Relaxed structures: Ru(0001) on ZrO2(100) (polar orthorhombic hafnia structure)

The metal film is strained to fit the substrate, and the learned potential PET-MAD placed it. DFT then relaxed the substrate's upper half and the film's two nearest planes, with the rest of the film rigid.

The substrate's slab alone (64 O and 32 Zr atoms), relaxed in r2SCAN+rVV10:
96
Lattice="10.1227 0 0 0 10.1686 0 0 0 29.0622" pbc="T T F"
O 0.03 1.287 5.5
O 5.091 1.287 5.5
O 0.03 6.371 5.5
O 5.091 6.371 5.5
O 2.501 4.002 5.714
O 7.562 4.002 5.714
O 2.501 9.087 5.714
O 7.562 9.087 5.714
Zr 1.214 2.564 6.45
Zr 6.276 2.564 6.45
Zr 1.214 7.648 6.45
Zr 6.276 7.648 6.45
Zr 3.838 0.098 6.616
Zr 8.9 0.098 6.616
Zr 3.838 5.182 6.616
Zr 8.9 5.182 6.616
O 2.753 1.661 7.29
O 7.814 1.661 7.29
O 2.753 6.746 7.29
O 7.814 6.746 7.29
O 0.113 3.856 7.591
O 5.174 3.856 7.591
O 0.113 8.94 7.591
O 5.174 8.94 7.591
O 0.116 1.322 8.09
O 5.177 1.322 8.09
O 0.116 6.406 8.09
O 5.177 6.406 8.09
O 2.794 4.3 8.458
O 7.855 4.3 8.458
O 2.794 9.384 8.458
O 7.855 9.384 8.458
Zr 3.843 2.582 9.055
Zr 8.905 2.582 9.055
Zr 3.843 7.666 9.055
Zr 8.905 7.666 9.055
Zr 1.164 0.035 9.337
Zr 6.225 0.035 9.337
Zr 1.164 5.119 9.337
Zr 6.225 5.119 9.337
O 2.177 1.831 9.902
O 7.238 1.831 9.902
O 2.177 6.916 9.902
O 7.238 6.916 9.902
O 4.868 3.813 10.425
O 9.93 3.813 10.425
O 4.868 8.898 10.425
O 9.93 8.898 10.425
O 4.868 1.271 10.615
O 9.93 1.271 10.615
O 4.868 6.356 10.615
O 9.93 6.356 10.615
O 2.193 4.337 11.105
O 7.254 4.337 11.105
O 2.193 9.421 11.105
O 7.254 9.421 11.105
Zr 1.165 2.571 11.699
Zr 6.226 2.571 11.699
Zr 1.165 7.655 11.699
Zr 6.226 7.655 11.699
Zr 3.84 0.028 11.976
Zr 8.902 0.028 11.976
Zr 3.84 5.112 11.976
Zr 8.902 5.112 11.976
O 2.784 1.733 12.58
O 7.846 1.733 12.58
O 2.784 6.817 12.58
O 7.846 6.817 12.58
O 0.116 3.861 12.944
O 5.177 3.861 12.944
O 0.116 8.946 12.944
O 5.177 8.946 12.944
O 0.109 1.308 13.447
O 5.17 1.308 13.447
O 0.109 6.393 13.447
O 5.17 6.393 13.447
O 2.746 4.185 13.733
O 7.807 4.185 13.733
O 2.746 9.27 13.733
O 7.807 9.27 13.733
Zr 3.837 2.631 14.419
Zr 8.898 2.631 14.419
Zr 3.837 7.715 14.419
Zr 8.898 7.715 14.419
Zr 1.214 0.013 14.579
Zr 6.275 0.013 14.579
Zr 1.214 5.098 14.579
Zr 6.275 5.098 14.579
O 2.502 1.448 15.32
O 7.563 1.448 15.32
O 2.502 6.532 15.32
O 7.563 6.532 15.32
O 0.027 3.823 15.531
O 5.089 3.823 15.531
O 0.027 8.908 15.531
O 5.089 8.908 15.531

The strained film alone (60 Ru atoms), relaxed in r2SCAN+rVV10:
60
Lattice="10.1227 0 0 0 10.1686 0 0 0 29.0622" pbc="T T F"
Ru 0.965 0.185 17.967
Ru 3.664 0.863 17.967
Ru 6.364 1.541 17.967
Ru 9.063 2.219 17.967
Ru 1.64 2.897 17.967
Ru 4.339 3.575 17.967
Ru 7.038 4.252 17.967
Ru 9.738 4.93 17.967
Ru 2.315 5.608 17.967
Ru 5.014 6.286 17.967
Ru 7.713 6.964 17.967
Ru 0.29 7.642 17.967
Ru 2.989 8.32 17.967
Ru 5.689 8.998 17.967
Ru 8.388 9.676 17.967
Ru 5.228 0.396 19.953
Ru 7.927 1.074 19.953
Ru 0.504 1.752 19.953
Ru 3.203 2.43 19.953
Ru 5.903 3.108 19.953
Ru 8.602 3.785 19.953
Ru 1.179 4.463 19.953
Ru 3.878 5.141 19.953
Ru 6.577 5.819 19.953
Ru 9.277 6.497 19.953
Ru 1.854 7.175 19.953
Ru 4.553 7.853 19.953
Ru 7.252 8.531 19.953
Ru 9.952 9.209 19.953
Ru 2.528 9.887 19.953
Ru 0.967 0.187 22.014
Ru 3.666 0.865 22.014
Ru 6.366 1.543 22.014
Ru 9.065 2.221 22.014
Ru 1.642 2.899 22.014
Ru 4.341 3.576 22.014
Ru 7.041 4.254 22.014
Ru 9.74 4.932 22.014
Ru 2.317 5.61 22.014
Ru 5.016 6.288 22.014
Ru 7.715 6.966 22.014
Ru 0.292 7.644 22.014
Ru 2.992 8.322 22.014
Ru 5.691 9 22.014
Ru 8.39 9.678 22.014
Ru 5.241 0.413 24.141
Ru 7.94 1.091 24.141
Ru 0.517 1.769 24.141
Ru 3.216 2.447 24.141
Ru 5.916 3.125 24.141
Ru 8.615 3.803 24.141
Ru 1.192 4.48 24.141
Ru 3.891 5.158 24.141
Ru 6.591 5.836 24.141
Ru 9.29 6.514 24.141
Ru 1.867 7.192 24.141
Ru 4.566 7.87 24.141
Ru 7.265 8.548 24.141
Ru 9.965 9.226 24.141
Ru 2.542 9.904 24.141
